Relaxed crystal structures

GdIrAgH6 (F-43m), relaxed in r2SCAN:
{"group": "F-43m", "cell": {"a": 7.04}, "sites": [["Gd", "4a", 0, 0, 0], ["Ir", "4c", 0.25, 0.25, 0.25], ["Ag", "4b", 0.5, 0.5, 0.5], ["H", "24g", 0.0081, 0.25, 0.25]]}

GdCu4Ag (F-43m), relaxed in r2SCAN:
{"group": "F-43m", "cell": {"a": 7.114}, "sites": [["Gd", "4a", 0, 0, 0], ["Ag", "4c", 0.25, 0.25, 0.25], ["Cu", "16e", 0.6237, 0.6237, 0.6237]]}

GdMgCo4 (F-43m), relaxed in r2SCAN:
{"group": "F-43m", "cell": {"a": 7.033}, "sites": [["Gd", "4a", 0, 0, 0], ["Mg", "4c", 0.25, 0.25, 0.25], ["Co", "16e", 0.6252, 0.6252, 0.6252]]}

GdScIr4 (F-43m), relaxed in r2SCAN:
{"group": "F-43m", "cell": {"a": 7.467}, "sites": [["Gd", "4a", 0, 0, 0], ["Sc", "4c", 0.25, 0.25, 0.25], ["Ir", "16e", 0.6247, 0.6247, 0.6247]]}

GdZrIr4 (F-43m), relaxed in r2SCAN:
{"group": "F-43m", "cell": {"a": 7.475}, "sites": [["Gd", "4a", 0, 0, 0], ["Zr", "4c", 0.25, 0.25, 0.25], ["Ir", "16e", 0.625, 0.625, 0.625]]}

GdUIr4 (F-43m), relaxed in r2SCAN:
{"group": "F-43m", "cell": {"a": 7.55}, "sites": [["Gd", "4a", 0, 0, 0], ["U", "4c", 0.25, 0.25, 0.25], ["Ir", "16e", 0.6251, 0.6251, 0.6251]]}

GdPaIr4 (F-43m), relaxed in r2SCAN:
{"group": "F-43m", "cell": {"a": 7.552}, "sites": [["Gd", "4a", 0, 0, 0], ["Pa", "4c", 0.25, 0.25, 0.25], ["Ir", "16e", 0.6254, 0.6254, 0.6254]]}
